Relaxed structures: Fm-3m Ac(100) on Fm-3m SrSe(100)

5 cells of Ac(100) on 4 of SrSe(100), with [031] along [011]; the film is strained by −1.2% and −1.2% in the plane and +1.7% along its normal. The learned potential PET-MAD placed the film on the substrate, for up to three pairs of terminations. DFT then relaxed up to 6 Å on each side of the interface, with the rest of the substrate held and the rest of the film rigid, and the same atoms of each slab alone.

The interface (Ac25Se24Sr24), relaxed in r2SCAN+rVV10:
73
Lattice="8.8405 0 0 0 8.8405 0 0 0 43.2" pbc="T T F"
Se 0.001 0.004 6.71
Se 4.421 0.004 6.71
Se 0.001 4.425 6.71
Se 4.421 4.425 6.71
Sr 2.212 2.214 6.792
Sr 6.632 2.214 6.792
Sr 2.212 6.634 6.792
Sr 6.632 6.634 6.792
Sr 0.005 0.005 9.83
Sr 4.425 0.005 9.83
Sr 0.005 4.425 9.83
Sr 4.425 4.425 9.83
Se 2.211 2.214 9.855
Se 6.631 2.214 9.855
Se 2.211 6.634 9.855
Se 6.631 6.634 9.855
Se 0 0 12.966
Se 4.42 0 12.966
Sr 2.21 2.21 12.966
Sr 6.63 2.21 12.966
Se 0 4.42 12.966
Se 4.42 4.42 12.966
Sr 2.21 6.63 12.966
Sr 6.63 6.63 12.966
Sr 0 0 16.091
Sr 4.42 0 16.091
Se 2.21 2.21 16.091
Se 6.63 2.21 16.091
Sr 0 4.42 16.091
Sr 4.42 4.42 16.091
Se 2.21 6.63 16.091
Se 6.63 6.63 16.091
Se 4.42 0 19.193
Sr 2.209 2.204 19.214
Sr 6.635 2.209 19.214
Se 0 4.42 19.193
Se 4.42 4.42 19.187
Sr 2.205 6.63 19.215
Sr 6.631 6.635 19.214
Se 0 0 19.253
Sr 8.839 4.419 22.236
Sr 4.421 8.839 22.237
Sr 4.42 4.418 22.261
Se 2.255 2.201 22.355
Se 6.638 2.255 22.354
Se 2.203 6.582 22.356
Se 6.584 6.636 22.355
Sr 0 8.838 22.41
Ac 3.096 1.873 25.549
Ac 6.957 3.092 25.549
Ac 1.881 5.728 25.549
Ac 5.732 6.949 25.551
Ac 8.836 8.828 26.373
Ac 4.415 4.41 28.431
Ac 6.126 0.891 28.579
Ac 0.898 2.697 28.581
Ac 7.933 6.119 28.579
Ac 2.703 7.927 28.579
Ac 3.53 1.756 31.364
Ac 7.067 3.524 31.364
Ac 1.762 5.293 31.364
Ac 5.299 7.061 31.364
Ac 8.835 8.829 31.364
Ac 6.18 0.882 34.058
Ac 0.876 2.65 34.058
Ac 4.412 4.418 34.058
Ac 7.948 6.186 34.058
Ac 2.644 7.955 34.058
Ac 8.828 0.003 36.683
Ac 3.524 1.771 36.683
Ac 7.06 3.539 36.683
Ac 1.756 5.307 36.683
Ac 5.292 7.075 36.683

The strained slab of Fm-3m Ac(100) alone (Ac25), relaxed in r2SCAN+rVV10:
25
Lattice="8.8405 0 0 0 8.8405 0 0 0 24" pbc="T T F"
Ac 3.533 1.733 6.451
Ac 7.069 3.501 6.452
Ac 1.765 5.269 6.451
Ac 5.301 7.037 6.452
Ac 8.837 8.806 6.452
Ac 6.185 0.85 9.177
Ac 0.881 2.618 9.177
Ac 4.417 4.386 9.177
Ac 7.953 6.154 9.177
Ac 2.649 7.922 9.177
Ac 3.533 1.734 11.989
Ac 7.069 3.502 11.989
Ac 1.764 5.27 11.989
Ac 5.301 7.038 11.989
Ac 8.837 8.806 11.989
Ac 6.182 0.86 14.683
Ac 0.878 2.628 14.683
Ac 4.414 4.396 14.683
Ac 7.95 6.164 14.683
Ac 2.646 7.932 14.683
Ac 3.526 1.749 17.309
Ac 7.062 3.517 17.309
Ac 1.758 5.285 17.309
Ac 5.294 7.053 17.309
Ac 8.83 8.821 17.309
